Relaxed structures: P42/mnm MgF2(101) on P42/mnm GeO2(100)

1 cell of MgF2(101) on 2 of GeO2(100), with [010] along [010]; the film is strained by +4.7% and −4.1% in the plane and +0.2% along its normal. The learned potential PET-MAD placed the film on the substrate, for up to three pairs of terminations. DFT then relaxed up to 6 Å on each side of the interface, with the rest of the substrate held and the rest of the film rigid, and the same atoms of each slab alone.

The strained slab of P42/mnm MgF2(101) alone (32 F and 16 Mg atoms), relaxed in r2SCAN+rVV10:
48
Lattice="0 4.3996 0 -5.7505 0 0 0 0 33.6" pbc="T T F"
F -3.057 1.075 7.144
F -0.183 1.432 7.145
Mg -1.507 0.293 7.937
Mg -4.382 2.212 7.937
F -2.725 3.256 8.645
F -5.603 3.646 8.645
F -1.365 1.067 9.72
F -4.241 1.438 9.72
Mg -5.513 0.128 10.455
Mg -2.638 2.376 10.455
F -1.034 3.259 11.244
F -3.909 3.643 11.244
F -5.444 1.049 12.223
F -2.568 1.455 12.224
Mg -3.835 0.152 13.009
Mg -0.959 2.351 13.009
F -5.078 3.242 13.777
F -2.199 3.66 13.78
F -3.724 1.044 14.769
F -0.845 1.459 14.77
Mg -2.09 0.152 15.539
Mg -4.965 2.351 15.539
F -3.333 3.242 16.307
F -0.455 3.66 16.311
F -1.979 1.044 17.299
F -4.851 1.459 17.301
Mg -0.346 0.152 18.069
Mg -3.221 2.351 18.069
F -1.589 3.242 18.837
F -4.46 3.66 18.841
F -0.234 1.044 19.829
F -3.107 1.459 19.831
Mg -4.351 0.152 20.599
Mg -1.476 2.351 20.6
F -5.594 3.242 21.367
F -2.716 3.66 21.371
F -4.264 1.053 22.361
F -1.388 1.449 22.361
Mg -2.655 0.175 23.142
Mg -5.531 2.328 23.14
F -3.927 3.264 23.875
F -1.048 3.638 23.874
F -2.568 1.058 24.955
F -5.442 1.448 24.956
Mg -0.917 0.011 25.658
Mg -3.793 2.492 25.661
F -2.244 3.276 26.461
F -5.118 3.631 26.462
